Relaxed surfaces of HfScTi2N4 (R-3m)

Miller indices refer to the conventional cell with roughly a = 3.1 Å, c = 30.2 Å. A slab's termination, or an adsorbate's site, needn't be the most stable one. Unless it was free, the lattice is the bulk crystal's, which may come from another functional.

A (01-18) slab (4 Hf, 16 N, 4 Sc and 8 Ti atoms), relaxed in RPBE:
32
Lattice="3.1258 0 0 0 12.4934 0 0 0 21.7005" pbc="T T F"
N 0 0.04 7.478
N 0 3.029 7.525
N 0 9.339 7.48
Sc 1.563 4.673 7.594
N 0 6.318 7.557
Hf 1.563 10.968 7.594
Ti 1.563 1.564 7.717
Ti 1.563 7.75 7.725
N 1.563 1.516 9.684
N 1.563 4.723 9.74
N 1.563 7.753 9.684
N 1.563 10.985 9.696
Sc 0 3.143 9.791
Ti 0 6.203 9.817
Hf 0 9.381 9.79
Ti 0 12.487 9.794
Sc 1.563 1.529 11.91
Ti 1.563 4.679 11.907
Hf 1.563 7.785 11.911
Ti 1.563 10.963 11.884
N 0 3.156 12.017
N 0 6.181 12.004
N 0 9.413 12.016
N 0 12.443 11.961
Ti 0 3.109 13.984
Ti 0 9.416 13.975
Sc 0 0 14.107
Hf 0 6.198 14.106
N 1.563 10.848 14.144
N 1.563 1.644 14.176
N 1.563 4.633 14.222
N 1.563 7.827 14.221

A (01-18) slab with H added as an adsorbate (1 H, 8 Hf, 32 N, 8 Sc and 16 Ti atoms), relaxed in RPBE with the first 32 atoms held:
65
Lattice="6.2517 0 0 0 12.4934 0 0 0 21.7005" pbc="T T F"
N 0 0.04 6.228
N 3.126 0.04 6.228
N 0 9.339 6.23
N 3.126 9.339 6.23
N 0 3.029 6.275
N 3.126 3.029 6.275
Sc 1.563 4.673 6.344
Sc 4.689 4.673 6.344
N 0 6.318 6.307
N 3.126 6.318 6.307
Hf 1.563 10.968 6.344
Hf 4.689 10.968 6.344
Ti 1.563 1.564 6.467
Ti 4.689 1.564 6.467
Ti 1.563 7.75 6.475
Ti 4.689 7.75 6.475
N 1.563 1.516 8.434
N 4.689 1.516 8.434
N 1.563 7.753 8.434
N 4.689 7.753 8.434
N 1.563 10.985 8.446
N 4.689 10.985 8.446
Sc 0 3.143 8.541
Sc 3.126 3.143 8.541
N 1.563 4.723 8.49
N 4.689 4.723 8.49
Hf 0 9.381 8.54
Hf 3.126 9.381 8.54
Ti 0 12.487 8.544
Ti 3.126 12.487 8.544
Ti 0 6.203 8.567
Ti 3.126 6.203 8.567
Ti 1.561 10.962 10.636
Ti 4.69 10.962 10.636
Sc 1.561 1.532 10.66
Sc 4.69 1.532 10.66
Ti 1.521 4.711 10.665
Ti 4.731 4.711 10.665
Hf 1.54 7.757 10.678
Hf 4.712 7.757 10.678
N 0 12.446 10.713
N 3.126 12.443 10.709
N 0 3.164 10.768
N 3.126 3.166 10.777
N 0 6.186 10.754
N 3.126 6.18 10.769
N 0 9.409 10.773
N 3.126 9.398 10.771
Ti 0 3.127 12.736
Ti 3.126 3.101 12.721
Ti 0 9.426 12.735
Ti 3.126 9.428 12.722
Sc 0 0.007 12.861
Sc 3.126 0.001 12.856
N 1.567 1.654 12.915
N 4.685 1.654 12.915
N 1.562 4.642 12.934
N 4.689 4.642 12.934
Hf 3.126 6.196 12.878
N 1.57 7.837 12.942
N 4.682 7.837 12.942
N 1.564 10.855 12.888
N 4.688 10.855 12.888
Hf 0 6.229 13.16
H 0 6.22 15.065

A (01-18) slab with H added as an adsorbate (1 H, 8 Hf, 32 N, 8 Sc and 16 Ti atoms), relaxed in RPBE with the first 32 atoms held:
65
Lattice="6.2517 0 0 0 12.4934 0 0 0 21.7005" pbc="T T F"
N 0 0.04 6.228
N 3.126 0.04 6.228
N 0 9.339 6.23
N 3.126 9.339 6.23
N 0 3.029 6.275
N 3.126 3.029 6.275
Sc 1.563 4.673 6.344
Sc 4.689 4.673 6.344
N 0 6.318 6.307
N 3.126 6.318 6.307
Hf 1.563 10.968 6.344
Hf 4.689 10.968 6.344
Ti 1.563 1.564 6.467
Ti 4.689 1.564 6.467
Ti 1.563 7.75 6.475
Ti 4.689 7.75 6.475
N 1.563 1.516 8.434
N 4.689 1.516 8.434
N 1.563 7.753 8.434
N 4.689 7.753 8.434
N 1.563 10.985 8.446
N 4.689 10.985 8.446
Sc 0 3.143 8.541
Sc 3.126 3.143 8.541
N 1.563 4.723 8.49
N 4.689 4.723 8.49
Hf 0 9.381 8.54
Hf 3.126 9.381 8.54
Ti 0 12.487 8.544
Ti 3.126 12.487 8.544
Ti 0 6.203 8.567
Ti 3.126 6.203 8.567
Ti 1.563 10.968 10.626
Ti 4.689 10.964 10.638
Sc 1.563 1.531 10.656
Sc 4.689 1.524 10.653
Ti 1.563 4.713 10.666
Ti 4.689 4.695 10.673
Hf 1.563 7.755 10.692
Hf 4.689 7.77 10.674
N 0.001 12.445 10.707
N 3.125 12.445 10.707
N 0.005 3.162 10.765
N 3.121 3.162 10.765
N 0.001 6.185 10.825
N 3.124 6.185 10.825
N 0.007 9.407 10.766
N 3.119 9.407 10.766
Ti 3.13 3.108 12.719
Ti 6.248 3.108 12.719
Ti 3.137 9.433 12.723
Ti 6.24 9.433 12.723
N 4.689 4.56 12.809
Sc 0.004 0.005 12.855
Sc 3.122 0.005 12.855
N 1.563 1.639 12.913
N 4.689 1.648 12.913
N 4.689 7.933 12.853
N 1.563 10.864 12.889
N 4.689 10.867 12.886
N 1.563 4.651 13.012
Hf 3.173 6.206 13.025
Hf 6.205 6.206 13.025
N 1.563 7.818 12.996
H 4.689 6.214 14.595
